Relaxed structures: Cu10Sn3 with Pt on 2 of 20 Cu sites and Al on 2 of 6 Sn sites

The cell and atoms relaxed within their starting symmetry. The learned potential PET-MAD chose the sites of any additives.

The crystal (Al2Cu18Pt2Sn4), relaxed in r2SCAN:
26
Lattice="7.2359 0.0095 0.0119 -3.6097 6.2487 -0.0182 0.0131 -0.0154 7.8499" pbc="T T T"
Cu 4.837 0.187 0.387
Pt 1.321 1.984 0.439
Cu -0.034 4.222 0.368
Cu 4.67 4.08 0.518
Sn -0.989 2.016 1.829
Cu 3.625 2.086 1.82
Sn 2.352 4.364 1.772
Sn -1.355 6.084 1.821
Cu 4.657 4.074 3.114
Pt 4.872 0.134 3.205
Cu -0.024 4.11 3.241
Cu 1.365 1.978 3.257
Cu 0.033 0.008 4.347
Cu 3.613 2.082 4.441
Cu -1.049 2.199 4.498
Cu 2.23 4.144 4.459
Cu -1.119 6.141 4.482
Al 4.943 0.139 5.731
Cu 0.072 4.168 5.727
Sn 4.689 4.189 5.742
Al 1.295 1.933 5.761
Cu 3.652 2.063 7.048
Cu -1.106 2.182 6.996
Cu 2.22 4.219 6.983
Cu -1.067 6.117 6.978
Cu 7.219 0.002 7.144
